Relaxed structures: CaHCl

Films of CaHCl with (11-20) faces were cut to different thicknesses. Each has the bulk's composition, and bare surfaces. Indices refer to the conventional cell of the ordered crystal (P63/mmc). The in-plane lattice was held at the bulk's, and all atoms relaxed.

The (11-20) surface of CaHCl (P63/mmc), 3.8 Å film, relaxed in PBE (GPAW):
12
Lattice="8.1555 0 0 0 6.6598 0 0 0 14.9237" pbc="T T F"
H 6.117 0.497 6.244
H 2.039 6.163 6.244
Cl 0 3.33 6.335
Cl 4.078 3.33 6.335
Ca 2.039 1.482 7.015
Ca 6.117 5.177 7.015
Ca 6.117 1.848 7.909
Ca 2.039 4.812 7.909
Cl 0 0 8.589
Cl 4.078 0 8.589
H 2.039 2.833 8.68
H 6.117 3.827 8.68

The (11-20) surface of CaHCl (P63/mmc), 5.8 Å film, relaxed in PBE (GPAW):
18
Lattice="8.1555 0 0 0 6.6598 0 0 0 16.8474" pbc="T T F"
H 6.117 0.71 6.403
Cl 0 3.33 6.374
Cl 4.078 3.33 6.374
H 2.039 5.95 6.403
Ca 2.039 1.403 6.593
Ca 6.117 5.257 6.593
Cl 0 0 8.424
Cl 4.078 0 8.424
Ca 6.117 1.956 8.424
H 2.039 2.441 8.424
H 6.117 4.219 8.424
Ca 2.039 4.703 8.424
Ca 2.039 1.403 10.255
Ca 6.117 5.257 10.255
H 6.117 0.71 10.445
H 2.039 5.95 10.445
Cl 0 3.33 10.474
Cl 4.078 3.33 10.474

The (11-20) surface of CaHCl (P63/mmc), 7.7 Å film, relaxed in PBE (GPAW):
24
Lattice="8.1555 0 0 0 6.6598 0 0 0 18.7711" pbc="T T F"
H 6.117 0.753 6.287
H 2.039 5.907 6.287
Cl 0 3.33 6.425
Cl 4.078 3.33 6.425
Ca 2.039 1.313 6.738
Ca 6.117 5.347 6.738
Ca 6.117 2.036 8.153
Ca 2.039 4.624 8.153
Cl 0 0 8.363
Cl 4.078 0 8.363
H 2.039 2.363 8.585
H 6.117 4.297 8.585
H 6.117 0.967 10.186
H 2.039 5.693 10.186
Cl 0 3.33 10.408
Cl 4.078 3.33 10.408
Ca 2.039 1.294 10.618
Ca 6.117 5.366 10.618
Ca 6.117 2.017 12.033
Ca 2.039 4.642 12.033
Cl 0 0 12.346
Cl 4.078 0 12.346
H 2.039 2.577 12.484
H 6.117 4.083 12.484
